Relaxed structures: Cu10Sn3 with Zn on 2 of 20 Cu sites and In on 2 of 6 Sn sites

The cell and atoms relaxed within their starting symmetry. The learned potential PET-MAD chose the sites of any additives.

The crystal (Cu18In2Sn4Zn2), relaxed in r2SCAN:
{"group": "P2_1/m", "cell": {"a": 7.269, "b": 7.925, "c": 7.305, "beta": 119.81}, "sites": [["Cu", "2e", 0.3346, 0.75, 0.6671], ["Cu", "4f", 0.0272, 0.5848, 0.3532], ["Cu", "4f", 0.3261, 0.5846, 0.973], ["Cu", "4f", 0.3336, 0.07, 0.6691], ["Cu", "4f", 0.3537, 0.0845, 0.3278], ["In", "2e", 0.3028, 0.25, 0.9756], ["Sn", "2e", 0.026, 0.25, 0.3329], ["Sn", "2e", 0.3318, 0.75, 0.3059], ["Zn", "2a", 0, 0, 0]]}
